Relaxed structures: LuTlPo2

Films of LuTlPo2 with (11-20) faces were cut to different thicknesses. Each has the bulk's composition, and bare surfaces. Indices refer to the conventional cell of the ordered crystal (R-3m). The in-plane lattice was held at the bulk's, and all atoms relaxed.

LuTlPo2 (R-3m), relaxed in HSE06 (VASP):
{"group": "R-3m", "cell": {"a": 4.497, "c": 24.86}, "sites": [["Lu", "3a", 0, 0, 0], ["Po", "6c", 0, 0, 0.2621], ["Tl", "3b", 0, 0, 0.5]]}

The (11-20) surface of LuTlPo2 (R-3m), 4.4 Å film, relaxed in HSE06 (VASP):
8
Lattice="8.6771 -0.0158 0 -2.3173 7.4367 0 0 0 15.2007" pbc="T T F"
Po 1.215 2.272 6.221
Po 5.145 5.149 6.221
Tl 4.339 -0.008 6.595
Lu -1.159 3.718 7.442
Lu 0 0 7.758
Tl 3.18 3.71 8.606
Po 6.304 1.43 8.98
Po 0.056 5.991 8.98

The (11-20) surface of LuTlPo2 (R-3m), 4.4 Å film, relaxed in PBEsol (VASP):
8
Lattice="8.5345 -0.0035 0 -2.2689 7.2815 0 0 0 15.2007" pbc="T T F"
Po 1.242 2.177 6.236
Po 5.023 5.101 6.236
Tl 4.267 -0.002 6.629
Lu -1.134 3.641 7.377
Lu 0 0 7.823
Tl 3.133 3.639 8.572
Po 6.158 1.46 8.965
Po 0.108 5.818 8.965

The (11-20) surface of LuTlPo2 (R-3m), 4.4 Å film, relaxed in r2SCAN (VASP):
8
Lattice="8.6889 -0.0047 0 -2.3109 7.4163 0 0 0 15.2007" pbc="T T F"
Po 1.211 2.256 6.221
Po 5.167 5.155 6.221
Tl 4.344 -0.002 6.621
Lu -1.155 3.708 7.431
Lu 0 0 7.77
Tl 3.189 3.706 8.58
Po 6.322 1.447 8.98
Po 0.056 5.965 8.98

The (11-20) surface of LuTlPo2 (R-3m), 6.6 Å film, relaxed in HSE06 (VASP):
12
Lattice="8.6771 -0.0158 0 -2.3173 7.4367 0 0 0 17.4015" pbc="T T F"
Tl 4.339 -0.008 6.188
Po 1.098 1.876 6.355
Po 5.262 5.545 6.355
Lu -1.159 3.718 6.88
Lu 0 0 8.701
Po 6.038 1.721 8.701
Tl 3.18 3.71 8.701
Po 0.322 5.7 8.701
Lu -1.159 3.718 10.522
Po 1.098 1.876 11.047
Po 5.262 5.545 11.047
Tl 4.339 -0.008 11.214

The (11-20) surface of LuTlPo2 (R-3m), 6.6 Å film, relaxed in PBEsol (VASP):
12
Lattice="8.5345 -0.0035 0 -2.2689 7.2815 0 0 0 17.4015" pbc="T T F"
Tl 4.267 -0.002 6.261
Po 1.136 1.837 6.411
Po 5.13 5.441 6.411
Lu -1.134 3.641 6.907
Lu 0 0 8.701
Po 5.907 1.692 8.701
Tl 3.133 3.639 8.701
Po 0.359 5.586 8.701
Lu -1.134 3.641 10.495
Po 1.136 1.837 10.991
Po 5.13 5.441 10.991
Tl 4.267 -0.002 11.14

The (11-20) surface of LuTlPo2 (R-3m), 6.6 Å film, relaxed in r2SCAN (VASP):
12
Lattice="8.6889 -0.0047 0 -2.3109 7.4163 0 0 0 17.4015" pbc="T T F"
Tl 4.344 -0.002 6.218
Po 1.106 1.878 6.361
Po 5.272 5.533 6.361
Lu -1.155 3.708 6.878
Lu 0 0 8.701
Po 6.054 1.728 8.701
Tl 3.189 3.706 8.701
Po 0.324 5.684 8.701
Lu -1.155 3.708 10.523
Po 1.106 1.878 11.041
Po 5.272 5.533 11.041
Tl 4.344 -0.002 11.183

The (11-20) surface of LuTlPo2 (R-3m), 8.8 Å film, relaxed in HSE06 (VASP):
16
Lattice="8.6771 -0.0158 0 -2.3173 7.4367 0 0 0 19.6022" pbc="T T F"
Po 1.062 1.909 6.167
Po 5.298 5.512 6.167
Tl 4.339 -0.008 6.543
Lu -1.159 3.718 7.072
Tl 3.18 3.71 8.14
Lu 0 0 8.324
Po 6.138 1.782 8.886
Po 0.222 5.638 8.886
Po 1.38 1.92 10.716
Po 4.98 5.501 10.716
Lu -1.159 3.718 11.278
Tl 4.339 -0.008 11.462
Lu 0 0 12.53
Tl 3.18 3.71 13.06
Po 6.456 1.793 13.435
Po -0.096 5.628 13.435

The (11-20) surface of LuTlPo2 (R-3m), 8.8 Å film, relaxed in PBEsol (VASP):
16
Lattice="8.5345 -0.0035 0 -2.2689 7.2815 0 0 0 19.6022" pbc="T T F"
Po 1.092 1.854 6.245
Po 5.174 5.424 6.245
Tl 4.267 -0.002 6.628
Lu -1.134 3.641 7.109
Tl 3.133 3.639 8.183
Lu 0 0 8.385
Po 6 1.766 8.916
Po 0.265 5.512 8.916
Po 1.4 1.871 10.686
Po 4.866 5.407 10.686
Lu -1.134 3.641 11.217
Tl 4.267 -0.002 11.42
Lu 0 0 12.493
Tl 3.133 3.639 12.974
Po 6.308 1.783 13.357
Po -0.043 5.495 13.357

The (11-20) surface of LuTlPo2 (R-3m), 8.8 Å film, relaxed in r2SCAN (VASP):
16
Lattice="8.6889 -0.0047 0 -2.3109 7.4163 0 0 0 19.6022" pbc="T T F"
Po 1.068 1.906 6.182
Po 5.31 5.506 6.182
Tl 4.344 -0.002 6.564
Lu -1.155 3.708 7.074
Tl 3.189 3.706 8.151
Lu 0 0 8.331
Po 6.15 1.79 8.879
Po 0.228 5.621 8.879
Po 1.383 1.913 10.723
Po 4.994 5.498 10.723
Lu -1.155 3.708 11.271
Tl 4.344 -0.002 11.451
Lu 0 0 12.528
Tl 3.189 3.706 13.038
Po 6.466 1.798 13.42
Po -0.088 5.614 13.42
